Relaxed surfaces of Mn3Si2P6O25 (P-31c)

Miller indices refer to the conventional cell with roughly a = 8.1 Å, c = 16.8 Å. A slab's termination, or an adsorbate's site, needn't be the most stable one. Unless it was free, the lattice is the bulk crystal's, which may come from another functional.

A (0001) slab with H added as an adsorbate (1 H, 12 Mn, 100 O, 24 P and 8 Si atoms, net moment 1 μB), relaxed in r2SCAN+U with the first 45 atoms held:
145
Lattice="7.9846 0 0 0 13.8298 0 0 0 31.1796" pbc="T T F"
Mn 0.015 9.066 6.218
O 6.156 9.157 6.815
O 0.863 10.695 6.83
O 0.813 7.449 6.93
O 5.296 3.237 7.03
O 4.34 1.227 7.066
O 2.608 2.816 7.149
O 6.445 0.027 7.793
O 0.608 1.545 7.95
O 4.985 5.559 7.929
O 0.899 12.799 8.068
P 4.987 0.458 8.234
O 4.378 8.182 8.176
P 5.595 9.188 8.214
P 1.129 11.25 8.205
P 5.288 4.048 8.319
O 2.506 6.386 8.334
P 1.797 2.451 8.417
P 1.106 7.091 8.365
Si 7.906 0.179 8.486
O 5.12 10.6 8.506
O 4.15 13.049 8.463
O 2.571 10.967 8.57
Si 4.055 6.674 8.67
O 1.294 3.78 8.913
O 6.677 3.926 8.922
O 0.068 6.107 8.876
O 1.232 8.316 9.299
O 6.538 8.621 9.299
O 0.133 10.786 9.293
O 4.194 3.726 9.356
O 5.224 1.316 9.487
O 2.574 1.638 9.457
Mn 3.977 11.558 9.634
Mn 0.009 4.635 10.006
O 7.751 0.255 10.056
O 4.299 6.565 10.23
Mn 7.961 9.249 10.395
Mn 4.02 2.274 10.545
O 5.46 12.173 10.636
O 3.824 10.025 10.723
O 2.748 12.54 10.694
O 7.883 3.092 11.098
O 1.441 5.304 11.057
O 6.75 5.493 11.103
O 1.397 9.893 11.517
O 6.71 10.126 11.536
Si 7.92 0.102 11.621
O 5.384 2.957 11.625
O 2.789 3.211 11.617
O 7.818 7.76 11.564
O 3.889 0.768 11.709
Si 4.068 6.83 11.772
P 2.852 9.592 11.833
P 6.22 11.537 11.813
P 2.864 13.491 11.892
O 3.013 8.035 11.977
O 1.466 0.354 12.053
P 6.798 2.732 12.122
P 2.262 4.54 12.11
P 6.961 6.639 12.108
O 7.487 12.439 12.055
O 7.005 1.193 12.398
O 5.509 7.178 12.431
O 3.462 5.499 12.47
O 5.465 11.644 13.121
O 3.284 10.098 13.197
O 3.024 12.75 13.204
O 6.959 3.441 13.446
O 1.521 4.31 13.406
O 7.515 6.143 13.425
Mn 3.965 11.512 14.23
Mn 0.012 4.64 14.457
O 5.048 10.385 15.287
O 2.48 11.169 15.304
O 4.417 13.018 15.282
O 0.723 3.273 15.5
O 6.448 4.74 15.5
O 0.897 5.926 15.464
O 6.466 0.184 16.219
O 0.543 12.367 16.245
O 4.935 8.112 16.263
O 0.984 1.112 16.526
O 4.457 5.52 16.636
P 5.179 9.636 16.598
P 1.733 11.395 16.597
P 5.015 13.498 16.591
O 2.5 7.271 16.658
P 1.147 2.654 16.812
P 5.73 4.612 16.827
P 1.116 6.559 16.819
Si 7.933 13.747 16.852
O 1.192 10.053 17.043
O 4.184 0.809 17.138
O 2.603 2.928 17.143
O 5.255 3.199 17.116
Si 4.04 7.021 17.061
O 0.08 7.631 17.126
O 6.583 9.809 17.129
O 4.095 9.977 17.64
O 5.228 12.372 17.619
O 2.538 12.143 17.679
O 0.174 3.008 17.948
O 1.274 5.513 17.926
O 6.543 5.232 17.969
Mn 0.009 9.174 18.209
Mn 4.019 2.32 18.276
O 7.773 13.638 18.417
O 4.249 7.208 18.618
Mn 3.963 11.505 18.738
Mn 0.011 4.586 18.988
O 1.47 8.604 19.243
O 7.844 10.773 19.246
O 2.773 1.397 19.382
O 5.436 1.706 19.401
O 3.842 3.867 19.359
O 6.823 8.312 19.427
O 5.362 10.83 19.841
O 3.926 13.012 19.823
O 2.741 10.708 19.915
Si 7.969 13.721 19.977
O 6.801 3.73 20.129
O 1.397 3.989 20.083
O 7.839 6.077 20.099
Si 4.042 7.076 20.182
P 2.913 0.188 20.336
P 6.776 11.104 20.292
P 2.831 4.328 20.435
P 2.185 9.375 20.388
O 1.495 13.351 20.391
O 7.631 1.371 20.517
P 6.37 2.318 20.468
O 3.008 5.887 20.526
P 6.969 7.237 20.514
O 6.97 12.626 20.64
O 3.406 8.442 20.78
O 5.497 6.78 20.85
O 1.329 9.535 21.62
O 6.975 10.324 21.604
O 3.233 0.561 21.761
O 3.121 3.819 21.824
H 0.216 8.456 21.843
O 5.825 2.297 21.872
O 7.499 7.727 21.868
Mn 3.978 2.207 22.463

A (0001) slab with H added as an adsorbate (1 H, 12 Mn, 100 O, 24 P and 8 Si atoms, net moment 1 μB), relaxed in r2SCAN+U with the first 45 atoms held:
145
Lattice="7.9846 0 0 0 13.8298 0 0 0 31.1796" pbc="T T F"
Mn 0.015 9.066 6.218
O 6.156 9.157 6.815
O 0.863 10.695 6.83
O 0.813 7.449 6.93
O 5.296 3.237 7.03
O 4.34 1.227 7.066
O 2.608 2.816 7.149
O 6.445 0.027 7.793
O 0.608 1.545 7.95
O 4.985 5.559 7.929
O 0.899 12.799 8.068
P 4.987 0.458 8.234
O 4.378 8.182 8.176
P 5.595 9.188 8.214
P 1.129 11.25 8.205
P 5.288 4.048 8.319
O 2.506 6.386 8.334
P 1.797 2.451 8.417
P 1.106 7.091 8.365
Si 7.906 0.179 8.486
O 5.12 10.6 8.506
O 4.15 13.049 8.463
O 2.571 10.967 8.57
Si 4.055 6.674 8.67
O 1.294 3.78 8.913
O 6.677 3.926 8.922
O 0.068 6.107 8.876
O 1.232 8.316 9.299
O 6.538 8.621 9.299
O 0.133 10.786 9.293
O 4.194 3.726 9.356
O 5.224 1.316 9.487
O 2.574 1.638 9.457
Mn 3.977 11.558 9.634
Mn 0.009 4.635 10.006
O 7.751 0.255 10.056
O 4.299 6.565 10.23
Mn 7.961 9.249 10.395
Mn 4.02 2.274 10.545
O 5.46 12.173 10.636
O 3.824 10.025 10.723
O 2.748 12.54 10.694
O 7.883 3.092 11.098
O 1.441 5.304 11.057
O 6.75 5.493 11.103
O 1.396 9.891 11.514
O 6.71 10.126 11.537
Si 7.92 0.102 11.621
O 5.383 2.958 11.623
O 2.79 3.211 11.616
O 7.817 7.759 11.57
O 3.89 0.77 11.707
Si 4.07 6.829 11.773
P 2.851 9.593 11.831
P 6.221 11.539 11.812
P 2.864 13.494 11.89
O 3.018 8.037 11.981
O 1.466 0.358 12.05
P 6.797 2.73 12.121
P 2.261 4.539 12.11
P 6.964 6.634 12.114
O 7.491 12.438 12.053
O 7.004 1.192 12.397
O 5.51 7.171 12.436
O 3.459 5.5 12.472
O 5.463 11.655 13.115
O 3.277 10.109 13.193
O 3.024 12.761 13.207
O 6.955 3.439 13.447
O 1.521 4.302 13.406
O 7.519 6.135 13.43
Mn 3.964 11.518 14.223
Mn 0.016 4.622 14.462
O 5.042 10.361 15.243
O 2.477 11.174 15.297
O 4.44 13.02 15.282
O 0.723 3.231 15.493
O 6.466 4.724 15.523
O 0.902 5.886 15.483
O 6.486 0.211 16.218
O 4.98 8.107 16.274
O 0.557 12.378 16.268
O 0.992 1.115 16.617
O 4.473 5.527 16.637
O 2.512 7.274 16.592
P 5.215 9.643 16.564
P 1.765 11.425 16.608
P 5.035 13.519 16.584
P 1.154 2.665 16.828
P 5.744 4.623 16.847
P 1.125 6.577 16.81
Si 7.931 13.743 16.894
Si 4.04 7.03 17.037
O 6.639 9.85 17.036
O 4.199 0.828 17.131
O 0.111 7.669 17.088
O 1.254 10.088 17.11
O 2.61 2.952 17.151
O 5.267 3.213 17.151
O 4.154 9.994 17.618
O 2.603 12.194 17.641
O 5.274 12.398 17.614
O 0.18 3.063 17.952
O 6.547 5.259 17.991
O 1.282 5.573 17.961
Mn 7.98 9.216 18.189
Mn 4.02 2.329 18.288
O 7.721 13.593 18.452
O 4.149 7.215 18.601
Mn 4.022 11.526 18.711
Mn 0.02 4.614 19.012
O 6.716 8.293 19.263
O 7.791 10.747 19.256
O 2.767 1.397 19.376
O 5.432 1.713 19.414
O 3.833 3.879 19.38
O 1.374 8.619 19.365
O 2.746 10.708 19.79
O 3.94 13.023 19.816
O 5.327 10.829 19.873
Si 7.947 13.663 20.012
O 6.827 3.718 20.141
O 1.39 4.012 20.11
O 7.82 6.138 20.136
Si 4 7.09 20.166
P 2.909 0.181 20.324
P 6.915 7.311 20.422
P 2.226 9.419 20.368
P 6.746 11.028 20.367
O 1.498 13.327 20.372
O 7.614 1.328 20.535
P 6.378 2.308 20.479
P 2.829 4.339 20.46
O 2.992 5.899 20.563
O 6.988 12.557 20.721
O 5.467 6.807 20.793
O 3.408 8.47 20.775
O 7.013 10.252 21.64
O 7.502 7.967 21.684
O 1.564 9.732 21.713
H 0.568 9.883 21.746
O 3.212 0.559 21.752
O 3.116 3.818 21.844
O 5.827 2.306 21.882
Mn 3.975 2.194 22.457

A (0001) slab with H added as an adsorbate (1 H, 12 Mn, 100 O, 24 P and 8 Si atoms, net moment 1 μB), relaxed in r2SCAN+U with the first 45 atoms held:
145
Lattice="7.9846 0 0 0 13.8298 0 0 0 31.1796" pbc="T T F"
Mn 0.015 9.066 6.218
O 6.156 9.157 6.815
O 0.863 10.695 6.83
O 0.813 7.449 6.93
O 5.296 3.237 7.03
O 4.34 1.227 7.066
O 2.608 2.816 7.149
O 6.445 0.027 7.793
O 0.608 1.545 7.95
O 4.985 5.559 7.929
O 0.899 12.799 8.068
P 4.987 0.458 8.234
O 4.378 8.182 8.176
P 5.595 9.188 8.214
P 1.129 11.25 8.205
P 5.288 4.048 8.319
O 2.506 6.386 8.334
P 1.797 2.451 8.417
P 1.106 7.091 8.365
Si 7.906 0.179 8.486
O 5.12 10.6 8.506
O 4.15 13.049 8.463
O 2.571 10.967 8.57
Si 4.055 6.674 8.67
O 1.294 3.78 8.913
O 6.677 3.926 8.922
O 0.068 6.107 8.876
O 1.232 8.316 9.299
O 6.538 8.621 9.299
O 0.133 10.786 9.293
O 4.194 3.726 9.356
O 5.224 1.316 9.487
O 2.574 1.638 9.457
Mn 3.977 11.558 9.634
Mn 0.009 4.635 10.006
O 7.751 0.255 10.056
O 4.299 6.565 10.23
Mn 7.961 9.249 10.395
Mn 4.02 2.274 10.545
O 5.46 12.173 10.636
O 3.824 10.025 10.723
O 2.748 12.54 10.694
O 7.883 3.092 11.098
O 1.441 5.304 11.057
O 6.75 5.493 11.103
O 1.397 9.891 11.515
O 6.71 10.128 11.538
Si 7.917 0.105 11.622
O 5.383 2.959 11.625
O 2.791 3.21 11.612
O 7.818 7.759 11.568
O 3.889 0.768 11.711
Si 4.071 6.828 11.773
P 2.851 9.59 11.831
P 6.219 11.539 11.814
P 2.86 13.493 11.89
O 1.464 0.359 12.049
O 3.017 8.034 11.978
P 6.798 2.735 12.124
P 2.263 4.539 12.107
P 6.965 6.635 12.114
O 7.486 12.441 12.058
O 7.004 1.195 12.4
O 5.511 7.172 12.436
O 3.462 5.498 12.47
O 5.457 11.652 13.116
O 3.28 10.099 13.195
O 3.01 12.749 13.203
O 6.954 3.447 13.448
O 1.523 4.297 13.401
O 7.522 6.138 13.429
Mn 3.955 11.515 14.222
Mn 0.029 4.628 14.463
O 5.044 10.379 15.264
O 2.475 11.158 15.304
O 4.413 13.029 15.266
O 0.737 3.24 15.485
O 6.498 4.733 15.542
O 0.94 5.899 15.463
O 6.458 0.209 16.215
O 0.545 12.398 16.21
O 4.962 8.115 16.275
O 0.971 1.124 16.611
O 4.473 5.521 16.597
O 2.516 7.289 16.636
P 5.176 9.647 16.582
P 1.728 11.427 16.591
P 5.003 13.524 16.571
P 1.139 2.674 16.831
P 5.743 4.624 16.847
P 1.123 6.589 16.799
Si 7.915 13.747 16.866
Si 4.05 7.015 17.043
O 0.091 7.683 17.031
O 4.171 0.833 17.118
O 5.259 3.213 17.138
O 6.58 9.86 17.112
O 1.183 10.112 17.099
O 2.594 2.958 17.163
O 4.084 9.992 17.61
O 2.544 12.194 17.649
O 5.219 12.395 17.6
O 0.156 3.077 17.938
O 6.52 5.266 18.007
O 1.252 5.59 17.952
Mn 7.95 9.18 18.192
Mn 4.012 2.33 18.281
O 7.713 13.546 18.421
O 4.24 7.145 18.605
Mn 3.969 11.532 18.702
Mn 0.007 4.636 19.016
O 1.435 8.538 19.239
O 6.77 8.232 19.281
O 2.756 1.393 19.373
O 5.433 1.707 19.389
O 3.85 3.862 19.382
O 7.789 10.671 19.375
O 2.698 10.677 19.827
O 5.305 10.846 19.802
O 3.908 13.01 19.822
Si 7.933 13.673 19.978
O 6.812 3.726 20.141
O 1.404 4.01 20.079
O 7.87 6.102 20.182
Si 4.078 7.045 20.172
P 2.884 0.182 20.324
P 2.217 9.327 20.297
P 6.688 11.079 20.366
O 1.473 13.325 20.365
O 7.626 1.346 20.481
P 6.375 2.309 20.456
P 2.836 4.321 20.457
P 7 7.302 20.499
O 3.046 5.874 20.573
O 3.443 8.437 20.711
O 6.938 12.6 20.687
O 5.531 6.806 20.855
O 1.39 9.579 21.572
O 7.529 8.025 21.716
O 6.758 10.428 21.749
O 3.189 0.551 21.753
O 3.103 3.782 21.839
H 7.095 9.467 21.8
O 5.831 2.268 21.861
Mn 3.986 2.174 22.457

A (0001) slab (12 Mn, 100 O, 24 P and 8 Si atoms), relaxed in r2SCAN+U with the first 45 atoms held:
144
Lattice="7.9846 0 0 0 13.8298 0 0 0 31.1796" pbc="T T F"
Mn 0.015 9.066 6.218
O 6.156 9.157 6.815
O 0.863 10.695 6.83
O 0.813 7.449 6.93
O 5.296 3.237 7.03
O 4.34 1.227 7.066
O 2.608 2.816 7.149
O 6.445 0.027 7.793
O 0.608 1.545 7.95
O 4.985 5.559 7.929
O 0.899 12.799 8.068
P 4.987 0.458 8.234
O 4.378 8.182 8.176
P 5.595 9.188 8.214
P 1.129 11.25 8.205
P 5.288 4.048 8.319
O 2.506 6.386 8.334
P 1.797 2.451 8.417
P 1.106 7.091 8.365
Si 7.906 0.179 8.486
O 5.12 10.6 8.506
O 4.15 13.049 8.463
O 2.571 10.967 8.57
Si 4.055 6.674 8.67
O 1.294 3.78 8.913
O 6.677 3.926 8.922
O 0.068 6.107 8.876
O 1.232 8.316 9.299
O 6.538 8.621 9.299
O 0.133 10.786 9.293
O 4.194 3.726 9.356
O 5.224 1.316 9.487
O 2.574 1.638 9.457
Mn 3.977 11.558 9.634
Mn 0.009 4.635 10.006
O 7.751 0.255 10.056
O 4.299 6.565 10.23
Mn 7.961 9.249 10.395
Mn 4.02 2.274 10.545
O 5.46 12.173 10.636
O 3.824 10.025 10.723
O 2.748 12.54 10.694
O 7.883 3.092 11.098
O 1.441 5.304 11.057
O 6.75 5.493 11.103
O 1.396 9.887 11.513
O 6.712 10.129 11.538
Si 7.918 0.108 11.622
O 5.383 2.959 11.623
O 2.791 3.21 11.609
O 7.815 7.759 11.572
O 3.891 0.77 11.706
Si 4.072 6.825 11.774
P 2.851 9.591 11.83
P 6.222 11.541 11.811
P 2.859 13.499 11.885
O 1.465 0.368 12.042
O 3.022 8.035 11.981
P 6.796 2.736 12.125
P 2.261 4.536 12.108
P 6.969 6.63 12.12
O 7.49 12.442 12.055
O 7.005 1.197 12.402
O 5.512 7.159 12.445
O 3.455 5.498 12.474
O 5.458 11.659 13.111
O 3.274 10.108 13.191
O 3.008 12.761 13.199
O 6.944 3.451 13.449
O 1.52 4.277 13.399
O 7.535 6.132 13.434
Mn 3.955 11.526 14.21
Mn 0.032 4.613 14.469
O 5.029 10.366 15.23
O 4.436 13.046 15.244
O 2.468 11.192 15.28
O 0.711 3.196 15.49
O 0.979 5.847 15.479
O 6.513 4.748 15.567
O 6.46 0.243 16.23
O 0.533 12.412 16.207
O 4.967 8.112 16.276
O 4.482 5.528 16.627
O 2.522 7.283 16.638
P 5.176 9.651 16.554
P 1.728 11.45 16.572
P 5.003 13.543 16.558
O 0.965 1.12 16.695
P 1.137 2.675 16.849
P 1.129 6.583 16.795
P 5.75 4.626 16.868
Si 7.899 13.74 16.903
O 0.097 7.684 16.973
O 4.157 0.842 17.106
O 5.261 3.213 17.137
Si 4.055 7.023 17.058
O 6.59 9.873 17.055
O 1.198 10.124 17.071
O 2.592 2.971 17.164
O 4.09 10.007 17.581
O 2.548 12.219 17.622
O 5.223 12.407 17.576
O 0.165 3.107 17.959
O 6.512 5.256 18.044
O 1.239 5.623 17.984
Mn 7.953 9.188 18.134
Mn 4.013 2.334 18.282
O 7.669 13.483 18.447
O 4.224 7.177 18.623
Mn 3.98 11.55 18.672
Mn 0.011 4.641 19.046
O 6.749 8.231 19.191
O 1.414 8.553 19.222
O 7.779 10.64 19.323
O 2.756 1.402 19.38
O 5.436 1.708 19.378
O 3.855 3.872 19.382
O 2.696 10.694 19.767
O 5.295 10.84 19.757
O 3.92 13.022 19.804
Si 7.916 13.59 20.006
O 1.418 4.05 20.11
O 6.853 3.686 20.176
O 7.822 6.134 20.214
Si 4.067 7.096 20.193
P 2.88 0.176 20.313
P 2.19 9.366 20.264
O 1.481 13.3 20.339
P 6.986 7.373 20.445
P 6.684 10.964 20.359
O 7.594 1.268 20.503
P 6.377 2.273 20.465
P 2.861 4.335 20.472
O 3.09 5.884 20.605
O 3.377 8.458 20.733
O 6.987 12.475 20.749
O 5.528 6.944 20.887
O 1.381 9.734 21.531
O 7.633 8.142 21.612
O 6.678 10.152 21.649
O 3.169 0.533 21.75
O 3.129 3.781 21.847
O 5.815 2.239 21.863
Mn 3.97 2.149 22.461
